Relaxed surfaces of Co3Sn4 (C2/m)

Miller indices refer to the conventional cell with roughly a = 12.3 Å, b = 4.0 Å, c = 5.2 Å, beta = 105.6°. A slab's termination, or an adsorbate's site, needn't be the most stable one. Unless it was free, the lattice is the bulk crystal's, which may come from another functional.

A (10-1) slab (24 Co and 32 Sn atoms), relaxed in r2SCAN:
56
Lattice="3.9896 0 0 0 24.2199 0 0 0 24.6786" pbc="T T F"
Sn 0 22.611 7.893
Sn 0 10.071 8.021
Sn 0 17.222 8.042
Co 1.995 15.58 8.11
Co 1.995 3.637 8.316
Sn 0 5.405 8.356
Sn 1.995 13.001 8.395
Sn 1.995 1.113 8.482
Sn 1.995 20.564 8.705
Sn 1.995 7.99 8.955
Co 0 14.64 8.997
Co 0 2.798 9.23
Co 1.995 18.147 9.359
Co 0 12.006 9.636
Co 0 0.186 9.714
Co 0 21.577 10.409
Co 0 9.244 10.604
Sn 1.995 15.821 10.555
Sn 1.995 3.936 10.799
Sn 0 18.813 10.839
Sn 1.995 11.003 10.887
Sn 1.995 23.241 10.879
Sn 0 6.545 11.223
Co 1.995 20.5 11.444
Sn 0 13.725 11.495
Sn 0 1.739 11.7
Co 1.995 8.367 11.657
Co 1.995 17.773 12.064
Co 1.995 5.581 12.618
Co 1.995 14.987 13.025
Sn 0 21.615 12.982
Co 1.995 2.855 13.238
Sn 0 9.629 13.187
Sn 0 16.81 13.459
Sn 1.995 0.114 13.803
Sn 0 4.541 13.844
Sn 1.995 12.351 13.795
Sn 1.995 19.419 13.883
Sn 1.995 7.533 14.127
Co 0 14.111 14.078
Co 0 1.777 14.273
Co 0 11.348 15.046
Co 0 23.169 14.968
Co 1.995 5.208 15.324
Co 0 20.556 15.452
Co 0 8.714 15.686
Sn 1.995 15.365 15.727
Sn 1.995 2.791 15.977
Sn 1.995 22.241 16.199
Sn 1.995 10.353 16.287
Sn 0 17.949 16.327
Co 1.995 19.717 16.366
Sn 0 6.132 16.641
Co 1.995 7.775 16.572
Sn 0 13.283 16.661
Sn 0 0.743 16.789

A (10-1) slab (24 Co and 32 Sn atoms), relaxed in r2SCAN with the first 22 atoms held:
56
Lattice="3.9896 0 0 0 24.2199 0 0 0 23.9366" pbc="T T F"
Sn 0 4.622 10.238
Sn 0 16.732 10.238
Sn 1.995 0.13 10.357
Sn 1.995 12.24 10.357
Sn 1.995 7.373 10.774
Sn 1.995 19.483 10.774
Co 0 1.926 10.855
Co 0 14.036 10.855
Co 0 11.241 11.597
Co 0 23.351 11.597
Co 0 8.447 12.339
Co 0 20.557 12.339
Sn 1.995 2.999 12.421
Sn 1.995 15.109 12.421
Sn 1.995 10.242 12.838
Sn 1.995 22.352 12.838
Sn 0 5.751 12.957
Sn 0 17.861 12.957
Sn 0 0.884 13.373
Sn 0 12.994 13.373
Co 1.995 7.547 13.455
Co 1.995 19.657 13.455
Sn 1.995 3.738 7.315
Sn 1.995 15.848 7.315
Co 0 9.182 7.382
Co 0 21.292 7.382
Sn 1.995 10.974 7.471
Sn 1.995 23.084 7.471
Sn 0 6.636 7.726
Sn 0 18.746 7.726
Sn 0 1.612 8.134
Sn 0 13.722 8.134
Co 1.995 8.37 8.318
Co 1.995 20.48 8.318
Co 1.995 5.654 8.941
Co 1.995 17.764 8.941
Co 1.995 2.85 9.832
Sn 0 9.549 9.849
Co 1.995 14.96 9.832
Sn 0 21.659 9.849
Co 1.995 4.719 14.255
Co 1.995 16.829 14.255
Co 0 10.707 14.392
Co 0 22.817 14.392
Co 1.995 2.076 14.915
Co 1.995 14.186 14.915
Sn 0 8.394 15.143
Sn 0 20.504 15.143
Sn 0 3.727 15.48
Sn 0 15.837 15.48
Co 0 1.139 15.809
Sn 1.995 11.573 15.779
Co 0 13.249 15.809
Sn 1.995 23.683 15.779
Sn 1.995 6.482 16.059
Sn 1.995 18.592 16.059

A (20-1) slab (12 Co and 16 Sn atoms, net moment 0.7 μB), relaxed in r2SCAN with the first 14 atoms held:
28
Lattice="3.9896 0 0 -1.9948 6.9906 0 0 0 30.8704" pbc="T T F"
Sn 0 2.056 11.643
Sn 0 6.728 11.741
Sn 1.995 4.411 13.164
Co 0 0.152 13.593
Co 0 3.022 13.944
Co 0 5.892 14.294
Sn 1.995 1.633 14.724
Sn 1.995 6.306 16.147
Sn 0 3.989 16.244
Sn 1.995 1.671 17.668
Co 1.995 4.403 18.097
Co 0 0.282 18.447
Co 0 3.152 18.798
Sn 0 5.884 19.227
Sn 1.995 2.284 7.097
Sn 0 4.61 7.189
Sn 0 0.222 8.64
Co 0 2.85 9.164
Co 0 5.835 9.382
Co 1.995 1.62 9.835
Sn 1.995 4.348 10.097
Sn 0 1.286 20.688
Sn 1.995 3.622 20.656
Co 1.995 1.7 22.544
Sn 0 5.952 22.557
Co 1.995 4.479 22.972
Co 0 0.493 23.093
Sn 0 3.047 23.705

A (001) slab (18 Co and 24 Sn atoms), relaxed in r2SCAN:
42
Lattice="3.9896 0 0 0 12.3855 0 0 0 28.1402" pbc="T T F"
Sn 1.995 1.94 7.437
Sn 0 8.133 7.437
Co 0 3.514 7.496
Co 1.995 9.707 7.496
Sn 1.995 5.195 8.064
Sn 0 11.388 8.064
Co 0 1.384 8.887
Co 1.995 7.577 8.887
Sn 0 3.734 9.986
Sn 1.995 9.927 9.986
Sn 1.995 0.967 10.468
Sn 0 7.16 10.468
Co 1.995 5.396 10.832
Co 0 11.588 10.832
Co 0 5.026 12.277
Co 1.995 11.219 12.277
Sn 1.995 3.175 12.511
Sn 0 9.368 12.511
Sn 0 0.455 13.165
Sn 1.995 6.647 13.165
Co 0 2.788 14.07
Co 1.995 8.981 14.07
Sn 0 5.122 14.975
Sn 1.995 11.315 14.975
Sn 1.995 2.402 15.629
Sn 0 8.595 15.629
Co 0 0.551 15.863
Co 1.995 6.744 15.863
Co 1.995 0.181 17.308
Co 0 6.374 17.308
Sn 1.995 4.61 17.672
Sn 0 10.803 17.672
Sn 0 1.842 18.154
Sn 1.995 8.035 18.154
Co 0 4.193 19.253
Co 1.995 10.386 19.253
Sn 1.995 0.382 20.076
Sn 0 6.574 20.076
Co 0 2.063 20.644
Co 1.995 8.255 20.644
Sn 1.995 3.637 20.703
Sn 0 9.83 20.703

A (510) slab (36 Co and 48 Sn atoms), relaxed in r2SCAN:
84
Lattice="10.5427 0 0 3.6334 11.6253 0 0 0 25.2372" pbc="T T F"
Sn 3.833 0.956 6.987
Sn 9.105 0.956 6.987
Sn 5.118 10.445 7.081
Sn 10.389 10.445 7.081
Sn 6.533 5.333 7.642
Sn 11.805 5.333 7.642
Co 5.043 3.146 7.653
Co 10.314 3.146 7.653
Co 6.319 7.942 7.663
Co 11.59 7.942 7.663
Sn 3.662 7.838 7.787
Sn 8.934 7.838 7.787
Co 7.698 10.139 7.865
Co 12.969 10.139 7.865
Sn 1.593 2.332 9.196
Sn 6.865 2.332 9.196
Sn 3.761 4.782 9.195
Sn 9.032 4.782 9.195
Co 6.527 11.588 9.368
Co 11.798 11.588 9.368
Co 5.289 6.837 9.464
Co 10.56 6.837 9.464
Co 4.164 1.995 9.593
Co 9.436 1.995 9.593
Sn 3.875 11.236 9.811
Sn 9.146 11.236 9.811
Sn 6.674 8.977 10.041
Sn 11.946 8.977 10.041
Sn 6.717 5.771 11.236
Sn 11.988 5.771 11.236
Sn 3.919 8.153 11.261
Sn 9.19 8.153 11.261
Co 2.825 3.432 11.363
Co 8.097 3.432 11.363
Co 5.278 10.294 11.667
Co 10.549 10.294 11.667
Sn 5.433 3.066 11.808
Sn 10.704 3.066 11.808
Co 4.062 5.504 11.815
Co 9.334 5.504 11.815
Sn 3.059 0.792 11.896
Sn 8.331 0.792 11.896
Sn 3.85 11.543 13.341
Sn 9.121 11.543 13.341
Co 2.847 6.831 13.422
Co 8.118 6.831 13.422
Sn 6.748 9.268 13.429
Sn 12.019 9.268 13.429
Co 1.632 2.041 13.57
Co 6.903 2.041 13.57
Co 4.084 8.903 13.875
Co 9.355 8.903 13.875
Sn 2.991 4.182 13.976
Sn 8.262 4.182 13.976
Sn 5.464 6.564 14.001
Sn 10.735 6.564 14.001
Sn 5.506 3.358 15.196
Sn 10.778 3.358 15.196
Sn 3.035 1.098 15.426
Sn 8.306 1.098 15.426
Co 8.016 10.339 15.644
Co 13.288 10.339 15.644
Co 6.892 5.498 15.773
Co 12.163 5.498 15.773
Co 0.382 0.747 15.869
Co 5.654 0.747 15.869
Sn 3.149 7.553 16.042
Sn 8.42 7.553 16.042
Sn 5.316 10.003 16.041
Sn 10.587 10.003 16.041
Co 4.483 2.196 17.372
Co 9.754 2.196 17.372
Sn 3.247 4.497 17.45
Sn 8.518 4.497 17.45
Co 5.861 4.393 17.574
Co 11.133 4.393 17.574
Sn 5.647 7.001 17.595
Sn 10.919 7.001 17.595
Co 7.138 9.189 17.584
Co 12.409 9.189 17.584
Sn 1.791 1.89 18.156
Sn 7.063 1.89 18.156
Sn 8.347 11.379 18.251
Sn 13.619 11.379 18.251

A (20-1) slab (24 Co and 32 Sn atoms), relaxed in r2SCAN:
56
Lattice="3.9896 0 0 0 13.9813 0 0 0 32.3912" pbc="T T F"
Sn 0 9.207 7.142
Sn 1.995 11.566 7.187
Sn 0 0.229 8.68
Sn 1.995 7.232 8.662
Co 1.995 9.835 9.187
Co 0 2.788 9.309
Co 0 5.779 9.43
Co 1.995 12.809 9.368
Co 1.995 1.595 9.852
Sn 1.995 4.319 9.94
Co 0 8.582 9.884
Sn 0 11.322 10.063
Sn 0 1.992 11.73
Sn 0 6.704 11.743
Sn 1.995 9.033 11.666
Sn 1.995 13.659 11.748
Sn 1.995 4.405 13.065
Sn 0 11.399 13.13
Co 0 0.136 13.628
Co 1.995 7.122 13.61
Co 0 3.049 13.948
Co 1.995 10.014 13.947
Co 0 5.876 14.268
Co 1.995 12.856 14.296
Sn 1.995 1.638 14.728
Sn 0 8.619 14.723
Sn 1.995 6.299 16.141
Sn 0 13.284 16.146
Sn 0 4 16.245
Sn 1.995 10.986 16.25
Sn 1.995 1.665 17.663
Sn 0 8.665 17.668
Co 1.995 4.429 18.095
Co 0 11.409 18.123
Co 0 0.255 18.443
Co 1.995 7.271 18.444
Co 0 3.167 18.764
Co 1.995 10.163 18.781
Sn 0 5.885 19.261
Sn 1.995 12.879 19.326
Sn 1.995 3.625 20.643
Sn 0 10.58 20.648
Sn 0 1.311 20.661
Sn 1.995 8.252 20.725
Sn 0 5.963 22.328
Co 1.995 1.708 22.539
Co 0 8.702 22.507
Sn 1.995 12.965 22.451
Co 1.995 4.475 23.022
Co 0 11.505 22.96
Co 0 0.515 23.082
Co 1.995 7.45 23.204
Sn 0 3.074 23.711
Sn 1.995 10.053 23.729
Sn 1.995 5.718 25.203
Sn 0 8.077 25.249
